Relaxed structures: F-43m CdSe(110) on P-4m2 InGaAs2(100) [zincblende (110)]

1 cell of CdSe(110) on 1 of InGaAs2(100), with [1-10] along [010]; the film is strained by −3.0% and −4.5% in the plane and +3.8% along its normal. The learned potential PET-MAD placed the film on the substrate, for up to three pairs of terminations. DFT then relaxed up to 6 Å on each side of the interface, with the rest of the substrate held and the rest of the film rigid, and the same atoms of each slab alone.

The interface (12 As, 11 Cd, 6 Ga, 6 In and 11 Se atoms), relaxed in r2SCAN+rVV10:
46
Lattice="4.1287 0 0 0 5.929 0 0 0 61.44" pbc="T T F"
As 2.058 4.101 6.923
In 4.123 5.509 7.562
Ga 2.066 2.978 9.123
As 0 1.605 9.17
As 2.065 4.307 11.239
In 0.001 5.923 11.262
As 0 1.602 13.311
Ga 2.064 2.965 13.311
In 0 0 15.376
As 2.064 4.327 15.376
As 0 1.602 17.44
Ga 2.064 2.965 17.44
In 0 0 19.504
As 2.064 4.327 19.504
As 0 1.602 21.569
Ga 2.064 2.965 21.569
In 0 0 23.633
As 2.064 4.327 23.633
As 4.125 1.594 25.705
Ga 2.061 2.958 25.689
As 2.058 4.335 27.744
In 4.123 0.006 27.785
Ga 2.056 2.889 29.731
As 4.121 1.569 29.872
Se 2.054 4.202 31.837
Cd 4.119 5.859 31.863
Cd 2.047 2.789 34.087
Se 4.111 1.192 34.169
Se 2.042 4.148 36.348
Cd 4.107 5.745 36.396
Se 4.103 1.21 38.61
Cd 2.038 2.803 38.611
Se 2.038 4.174 40.853
Cd 4.102 5.768 40.854
Se 4.103 1.21 43.096
Cd 2.038 2.803 43.097
Se 2.038 4.174 45.338
Cd 4.102 5.768 45.339
Se 4.103 1.21 47.581
Cd 2.038 2.803 47.582
Cd 4.108 5.716 49.763
Se 2.042 4.118 49.867
Se 4.107 1.215 51.97
Cd 2.043 2.814 52.205
Cd 4.109 5.293 53.741
Se 2.045 3.999 54.528

The strained slab of F-43m CdSe(110) alone (11 Cd and 11 Se atoms), relaxed in r2SCAN+rVV10:
22
Lattice="4.1287 0 0 0 5.929 0 0 0 36" pbc="T T F"
Se 2.039 4.003 6.569
Cd 4.103 5.298 7.354
Cd 2.038 2.82 8.892
Se 4.101 1.22 9.125
Se 2.037 4.122 11.23
Cd 4.102 5.72 11.331
Se 4.097 1.214 13.514
Cd 2.032 2.808 13.515
Se 2.033 4.179 15.757
Cd 4.097 5.772 15.758
Se 4.097 1.214 18
Cd 2.032 2.808 18
Se 2.033 4.179 20.242
Cd 4.097 5.772 20.243
Se 4.097 1.214 22.485
Cd 2.032 2.808 22.486
Cd 4.102 5.72 24.667
Se 2.037 4.122 24.771
Se 4.101 1.22 26.874
Cd 2.038 2.819 27.108
Cd 4.103 5.298 28.645
Se 2.039 4.003 29.431

The interface (12 As, 11 Cd, 6 Ga, 6 In and 11 Se atoms), relaxed in r2SCAN+rVV10:
46
Lattice="4.1287 0 0 0 5.929 0 0 0 61.44" pbc="T T F"
As 4.125 1.472 6.8
Ga 2.061 2.571 7.568
In 0.001 0.029 9.035
As 2.063 4.346 9.229
As 0.002 1.565 11.205
Ga 2.066 2.944 11.271
In 0 0 13.306
As 2.064 4.327 13.306
As 0 1.602 15.371
Ga 2.064 2.965 15.371
In 0 0 17.435
As 2.064 4.327 17.435
As 0 1.602 19.499
Ga 2.064 2.965 19.499
In 0 0 21.564
As 2.064 4.327 21.564
As 0 1.602 23.628
Ga 2.064 2.965 23.628
In 0 0.012 25.707
As 2.065 4.337 25.67
Ga 2.063 2.978 27.722
As 4.126 1.613 27.78
As 2.06 4.306 29.763
In 4.125 5.853 29.77
Cd 2.061 2.851 31.898
Se 4.126 1.213 32.075
Se 2.063 4.096 34.231
Cd 4.128 5.685 34.284
Se 4.124 1.154 36.492
Cd 2.059 2.75 36.484
Se 2.057 4.11 38.723
Cd 4.121 5.704 38.724
Se 4.122 1.145 40.965
Cd 2.057 2.739 40.967
Se 2.057 4.11 43.208
Cd 4.121 5.704 43.209
Se 4.122 1.145 45.451
Cd 2.057 2.739 45.452
Se 2.057 4.11 47.694
Cd 4.121 5.704 47.695
Cd 2.062 2.687 49.876
Se 4.125 1.089 49.98
Se 2.061 4.115 52.083
Cd 4.126 5.715 52.317
Cd 2.063 2.264 53.854
Se 4.128 0.97 54.64
